Relaxed structures from a DFT study of (CH3)3CN adsorbed on Si-terminated tetragonal WSi2(112)

They can include metastable forms and reference structures, such as a clean host or a free molecule. Learned potentials proposed many of the starting structures, and made any amorphous part.

A slab (C4H9NSi60W24), relaxed in rev-vdW-DF2 with the first 48 atoms held:
98
Lattice="12.8777 0 0 -3.2607 9.6582 0 0 0 25" pbc="T T F"
Si 3.079 3.092 6
Si 9.518 3.092 6
Si -0.154 6.311 6
Si 6.285 6.311 6
Si 3.051 9.531 6
Si 9.49 9.531 6
Si 5.51 2.3 6.67
Si 11.949 2.3 6.67
Si 2.276 5.519 6.67
Si 8.715 5.519 6.67
Si -0.957 8.739 6.67
Si 5.482 8.739 6.67
W 1.479 1.485 7.322
W 7.918 1.485 7.322
W 4.685 4.705 7.322
W 11.124 4.705 7.322
W 1.451 7.924 7.322
W 7.89 7.924 7.322
Si 3.887 0.671 7.973
Si 10.326 0.671 7.973
Si 0.654 3.89 7.973
Si 7.093 3.89 7.973
Si 3.86 7.109 7.973
Si 10.299 7.109 7.973
Si 3.085 3.098 8.643
Si 9.524 3.098 8.643
Si -0.148 6.317 8.643
Si 6.29 6.317 8.643
Si 3.057 9.537 8.643
Si 9.496 9.537 8.643
W 5.493 2.283 9.294
W 11.932 2.283 9.294
W 2.26 5.503 9.294
W 8.699 5.503 9.294
W -0.973 8.722 9.294
W 5.465 8.722 9.294
Si 1.462 1.468 9.946
Si 7.901 1.468 9.946
Si 4.668 4.688 9.946
Si 11.107 4.688 9.946
Si 1.435 7.907 9.946
Si 7.874 7.907 9.946
Si 3.893 0.676 10.616
Si 10.332 0.676 10.616
Si 0.66 3.896 10.616
Si 7.099 3.896 10.616
Si 3.866 7.115 10.616
Si 10.304 7.115 10.616
W 3.077 3.088 11.262
W 9.514 3.103 11.307
W -0.155 6.308 11.279
W 6.282 6.304 11.283
W 3.053 9.53 11.268
W 9.486 9.529 11.278
Si 5.513 2.289 11.875
Si 11.947 2.299 11.894
Si 2.28 5.51 11.886
Si 8.71 5.509 11.903
Si -0.952 8.735 11.886
Si 5.464 8.742 11.89
Si 1.469 1.459 12.722
Si 4.666 4.682 12.736
Si 11.14 4.715 12.744
Si 7.866 7.931 12.661
Si 7.884 1.46 12.792
Si 1.44 7.907 12.774
W 3.913 0.699 13.174
W 10.362 0.685 13.184
W 0.697 3.918 13.173
W 7.107 3.92 13.203
W 3.905 7.123 13.188
W 10.325 7.149 13.179
Si 9.698 3.024 13.874
Si 3.03 3.099 13.873
Si -0.168 6.316 13.893
Si 6.28 6.299 13.903
Si 3.048 9.54 13.885
Si 9.474 9.495 13.894
Si -0.705 2.207 14.426
Si 5.357 2.488 14.374
Si 2.251 5.643 14.415
Si 8.619 5.79 14.4
Si -0.93 8.819 14.406
Si 5.54 8.752 14.413
N 8.606 4.018 14.926
H 7.345 1.902 16.177
H 9.103 1.637 16.322
C 8.498 3.736 16.425
H 6.389 4.294 16.547
H 10.672 3.6 16.645
C 8.261 2.249 16.678
H 10.019 5.241 16.89
H 7.517 5.636 16.897
C 7.349 4.552 17.018
C 9.827 4.17 17.062
H 8.146 2.075 17.759
H 9.797 3.994 18.148
H 7.276 4.346 18.096

A slab (C4H9NSi60W24), relaxed in rev-vdW-DF2 with the first 48 atoms held:
98
Lattice="12.8777 0 0 -3.2607 9.6582 0 0 0 25" pbc="T T F"
Si 3.079 3.092 6
Si 9.518 3.092 6
Si -0.154 6.311 6
Si 6.285 6.311 6
Si 3.051 9.531 6
Si 9.49 9.531 6
Si 5.51 2.3 6.67
Si 11.949 2.3 6.67
Si 2.276 5.519 6.67
Si 8.715 5.519 6.67
Si -0.957 8.739 6.67
Si 5.482 8.739 6.67
W 1.479 1.485 7.322
W 7.918 1.485 7.322
W 4.685 4.705 7.322
W 11.124 4.705 7.322
W 1.451 7.924 7.322
W 7.89 7.924 7.322
Si 3.887 0.671 7.973
Si 10.326 0.671 7.973
Si 0.654 3.89 7.973
Si 7.093 3.89 7.973
Si 3.86 7.109 7.973
Si 10.299 7.109 7.973
Si 3.085 3.098 8.643
Si 9.524 3.098 8.643
Si -0.148 6.317 8.643
Si 6.29 6.317 8.643
Si 3.057 9.537 8.643
Si 9.496 9.537 8.643
W 5.493 2.283 9.294
W 11.932 2.283 9.294
W 2.26 5.503 9.294
W 8.699 5.503 9.294
W -0.973 8.722 9.294
W 5.465 8.722 9.294
Si 1.462 1.468 9.946
Si 7.901 1.468 9.946
Si 4.668 4.688 9.946
Si 11.107 4.688 9.946
Si 1.435 7.907 9.946
Si 7.874 7.907 9.946
Si 3.893 0.676 10.616
Si 10.332 0.676 10.616
Si 0.66 3.896 10.616
Si 7.099 3.896 10.616
Si 3.866 7.115 10.616
Si 10.304 7.115 10.616
W 3.077 3.084 11.285
W 9.511 3.088 11.269
W -0.15 6.325 11.316
W 6.279 6.303 11.275
W 3.047 9.531 11.265
W 9.484 9.523 11.28
Si 5.513 2.292 11.881
Si 11.935 2.284 11.879
Si 2.263 5.515 11.884
Si 8.711 5.51 11.882
Si -0.956 8.718 11.881
Si 5.478 8.734 11.881
Si 1.462 7.96 12.635
Si 1.434 1.478 12.737
Si 4.655 4.683 12.749
Si 11.071 4.673 12.69
Si 7.859 7.904 12.75
Si 7.884 1.473 12.768
W 3.919 0.707 13.179
W 10.355 0.693 13.183
W 0.683 3.92 13.159
W 7.125 3.92 13.184
W 3.886 7.131 13.187
W 10.36 7.128 13.204
Si 3.026 3.101 13.91
Si 9.469 3.1 13.896
Si 6.221 6.308 13.889
Si 2.99 9.52 13.875
Si 9.412 9.543 13.899
Si -0.352 6.085 14.122
Si -1.132 9.055 14.335
Si 5.404 2.53 14.386
Si 11.839 2.541 14.379
Si 2.181 5.707 14.42
Si 8.593 5.771 14.386
Si 5.368 8.954 14.378
N 0.825 6.261 15.442
H 1.221 8.887 16.366
H 2.696 7.912 16.615
H -1.078 7.839 16.739
C 0.84 6.788 16.834
C 1.663 8.074 16.96
H -1.207 6.117 17.178
C -0.596 7.025 17.305
H 2.514 5.49 17.364
H 0.908 4.749 17.611
C 1.48 5.685 17.695
H 1.701 8.395 18.013
H -0.6 7.309 18.367
H 1.512 5.992 18.752
